Relaxed surfaces of ScNi4P3 (Pnma)

Miller indices refer to the conventional cell with roughly a = 11.4 Å, b = 3.6 Å, c = 10.1 Å. A slab's termination, or an adsorbate's site, needn't be the most stable one. Unless it was free, the lattice is the bulk crystal's, which may come from another functional.

A (001) slab (32 Ni, 24 P and 8 Sc atoms, net moment 2.5 μB), relaxed in r2SCAN:
64
Lattice="3.636 0 0 0 11.5376 0 0 0 34.6787" pbc="T T F"
P 0.909 9.728 7.362
Ni 0.909 7.661 7.937
Ni 2.727 9.178 8.505
P 2.727 6.729 8.718
P 0.909 1.551 8.89
Sc 2.727 3.507 9.155
Ni 0.909 5.61 9.171
Ni 0.909 10.8 9.27
Ni 2.727 0.837 10.005
P 2.727 10.229 10.468
Sc 0.909 8.154 10.662
Ni 2.727 5.932 10.871
P 0.909 4.484 10.983
Ni 0.909 2.198 11.09
Ni 2.727 3.673 12.04
P 2.727 1.455 12.148
P 2.727 7.361 12.497
Ni 2.727 9.578 12.55
Ni 0.909 8.136 13.61
P 0.909 10.358 13.745
Ni 2.727 0.158 13.928
Sc 0.909 2.357 14.003
P 2.727 4.424 14.037
Ni 2.727 6.58 14.53
Ni 0.909 4.988 15.153
P 0.909 7.154 15.626
Sc 2.727 9.225 15.623
Ni 0.909 11.429 15.734
P 2.727 1.255 15.889
Ni 2.727 3.513 16.08
Ni 0.909 2.074 17.025
P 0.909 4.283 17.212
P 0.909 10.052 17.467
Ni 0.909 7.843 17.654
Ni 2.727 9.282 18.598
P 2.727 7.024 18.789
Ni 0.909 5.66 18.944
P 0.909 1.385 19.053
Sc 2.727 3.456 19.056
Ni 0.909 10.757 19.525
Ni 2.727 0.811 20.149
P 2.727 10.192 20.641
Sc 0.909 8.125 20.676
Ni 2.727 5.926 20.751
P 0.909 4.589 20.933
Ni 0.909 2.367 21.069
Ni 2.727 3.809 22.129
P 2.727 1.592 22.182
P 2.727 7.224 22.531
Ni 2.727 9.442 22.638
Ni 0.909 7.967 23.589
P 0.909 10.253 23.696
Ni 2.727 0.163 23.808
Sc 0.909 2.385 24.016
P 2.727 4.46 24.21
Ni 2.727 6.606 24.674
Ni 0.909 5.032 25.408
Sc 2.727 9.276 25.523
Ni 0.909 11.378 25.508
P 0.909 7.32 25.789
P 2.727 0.96 25.961
Ni 2.727 3.409 26.174
Ni 0.909 1.893 26.742
P 0.909 3.96 27.316

A (100) slab (16 Ni, 12 P and 4 Sc atoms, net moment 0.7 μB), relaxed in r2SCAN:
32
Lattice="3.636 0 0 0 10.0385 0 0 0 26.1445" pbc="T T F"
Ni 0.909 5.895 7.812
Ni 0.909 9.871 8.173
P 2.727 0.903 8.481
P 0.909 3.932 8.627
P 0.909 7.792 8.765
Ni 2.727 2.875 9.356
Ni 2.727 8.882 9.517
Sc 2.727 5.85 9.709
Sc 0.909 0.844 10.664
Ni 0.909 3.754 10.847
Ni 0.909 7.9 10.983
P 2.727 2.646 11.597
P 0.909 5.865 11.741
P 2.727 9.018 11.81
Ni 2.727 4.728 12.277
Ni 2.727 0.902 12.944
Ni 0.909 9.136 13.201
Ni 0.909 5.31 13.867
P 0.909 1.02 14.335
P 2.727 4.174 14.403
P 0.909 7.392 14.547
Ni 2.727 2.138 15.161
Ni 2.727 6.284 15.297
Sc 2.727 9.194 15.481
Sc 0.909 4.188 16.435
Ni 0.909 1.157 16.627
Ni 0.909 7.163 16.789
P 2.727 2.246 17.38
P 2.727 6.106 17.518
P 0.909 9.135 17.663
Ni 2.727 0.167 17.972
Ni 2.727 4.144 18.333

A (101) slab (32 Ni, 24 P and 8 Sc atoms), relaxed in r2SCAN with the first 28 atoms held:
64
Lattice="3.636 0 0 0 15.2934 0 0 0 29.4848" pbc="T T F"
Ni 2.727 2.121 12.042
Ni 2.727 5.93 12.085
P 0.909 10.49 12.05
Ni 0.909 0.411 12.264
Ni 2.727 13.982 12.55
P 0.909 7.087 12.573
P 2.727 3.977 13.108
Ni 0.909 12.375 13.13
Ni 2.727 10.652 13.416
P 2.727 0.574 13.63
Ni 0.909 5.133 13.596
Ni 0.909 8.943 13.638
P 2.727 12.699 14.343
Sc 0.909 2.415 14.462
P 2.727 9.06 15.023
Ni 2.727 4.612 15.262
P 0.909 5.942 15.612
Sc 0.909 11.142 15.702
Ni 2.727 0.693 15.844
Ni 0.909 8.119 16.037
Ni 2.727 13.497 16.329
P 2.727 2.8 16.617
P 0.909 14.853 16.636
Ni 0.909 4.156 16.925
Ni 2.727 9.534 17.217
Ni 0.909 1.666 17.409
Sc 2.727 6.511 17.551
P 2.727 11.711 17.641
P 2.727 2.583 7.607
Ni 2.727 13.521 7.823
P 0.909 14.701 7.917
Sc 0.909 4.411 8.22
Ni 0.909 1.592 8.448
Ni 2.727 9.462 8.56
Ni 2.727 7.023 8.814
P 0.909 8.295 8.941
P 2.727 11.607 9.042
Ni 0.909 12.916 9.319
Ni 2.727 2.949 9.763
Ni 0.909 10.46 9.878
Sc 2.727 15.268 9.906
P 2.727 5.185 9.982
Ni 0.909 6.493 10.399
P 0.909 2.012 10.693
Sc 2.727 8.662 11.211
P 0.909 13.668 11.317
Ni 0.909 12.991 18.027
P 0.909 8.639 18.228
Sc 2.727 15.133 18.746
P 0.909 4.944 18.947
P 0.909 1.783 19.555
Ni 2.727 8.837 19.607
Ni 2.727 12.388 19.731
Ni 0.909 7.008 19.75
Ni 2.727 5.208 20.188
P 0.909 13.554 20.196
Ni 2.727 1.954 20.735
Ni 0.909 3.619 20.757
Ni 0.909 0.202 20.927
P 2.727 7.19 21.108
P 2.727 10.553 21.194
Ni 0.909 11.628 21.158
Sc 0.909 8.868 21.786
P 2.727 3.803 21.919

A (102) slab (48 Ni, 36 P and 12 Sc atoms, net moment 2.4 μB), relaxed in r2SCAN with the first 38 atoms held:
96
Lattice="3.636 0 0 0 25.1642 0 0 0 29.1314" pbc="T T F"
P 2.727 6.331 11.922
Ni 0.909 23.382 11.885
Ni 2.727 11.904 12.06
Sc 2.727 14.757 12.053
P 2.727 9.733 12.448
Sc 0.909 1.201 12.476
Sc 2.727 21.393 12.846
P 0.909 12.86 12.874
Sc 0.909 7.837 13.269
Ni 0.909 10.689 13.262
P 0.909 16.263 13.4
Ni 2.727 24.376 13.437
P 0.909 19.499 13.673
Ni 2.727 3.258 13.783
Ni 2.727 5.778 14.07
P 0.909 23.174 14.12
Ni 0.909 14.31 14.449
P 2.727 1.16 14.497
P 0.909 4.459 14.484
Ni 2.727 9.691 14.694
Ni 2.727 16.007 14.751
Ni 2.727 19.443 14.927
Ni 0.909 17.735 14.997
Ni 0.909 2.323 15.23
Ni 0.909 21.171 15.173
P 2.727 7.555 15.441
P 0.909 10.854 15.428
Ni 2.727 22.868 15.476
P 2.727 14.004 15.805
Ni 0.909 6.235 15.855
Ni 0.909 8.755 16.142
P 2.727 17.679 16.251
Ni 0.909 12.802 16.488
P 2.727 20.915 16.524
Ni 2.727 1.324 16.663
Sc 2.727 4.177 16.655
Sc 0.909 15.785 17.079
P 2.727 24.318 17.051
Ni 2.727 22.33 7.588
Sc 2.727 0.025 7.774
P 2.727 20.095 7.829
P 0.909 23.402 7.857
Sc 2.727 6.936 8.509
Ni 0.909 21.137 8.57
P 0.909 1.549 8.829
Sc 0.909 18.381 8.845
P 0.909 5.051 8.935
Ni 2.727 9.838 9.22
P 0.909 8.615 9.421
Ni 2.727 14.021 9.406
P 0.909 15.208 9.724
Ni 2.727 16.422 9.68
P 2.727 11.898 9.798
Ni 0.909 24.743 9.839
Ni 2.727 20.368 10.09
Ni 2.727 1.376 10.197
Ni 0.909 3.198 10.266
Ni 2.727 4.884 10.256
Ni 0.909 6.564 10.63
Ni 0.909 12.942 10.619
P 0.909 21.492 10.769
P 2.727 18.206 10.883
Ni 2.727 8.249 10.968
P 2.727 24.527 11.191
Ni 0.909 16.864 11.338
Ni 0.909 19.399 11.539
P 2.727 3.113 11.597
Sc 2.727 10.775 17.44
P 0.909 2.263 17.483
Ni 0.909 0.092 17.923
Sc 0.909 22.388 17.854
P 0.909 5.744 17.97
Ni 2.727 13.86 18.004
P 0.909 8.919 18.345
Ni 2.727 17.805 18.385
Ni 2.727 20.298 18.607
P 0.909 12.666 18.695
Ni 0.909 3.799 18.922
P 0.909 18.938 19.015
P 2.727 15.704 19.214
Ni 2.727 5.478 19.265
Ni 2.727 24.2 19.306
Ni 0.909 16.777 19.632
Ni 0.909 7.151 19.672
Ni 2.727 8.845 19.678
Ni 0.909 10.634 19.792
Ni 2.727 12.264 19.832
P 0.909 0.122 20.14
P 2.727 22.012 20.125
Ni 0.909 20.776 20.177
P 2.727 3.422 20.465
Ni 0.909 23.167 20.557
Ni 0.909 2.194 20.661
P 2.727 6.964 20.992
P 2.727 10.522 21.071
Sc 0.909 5.088 21.405
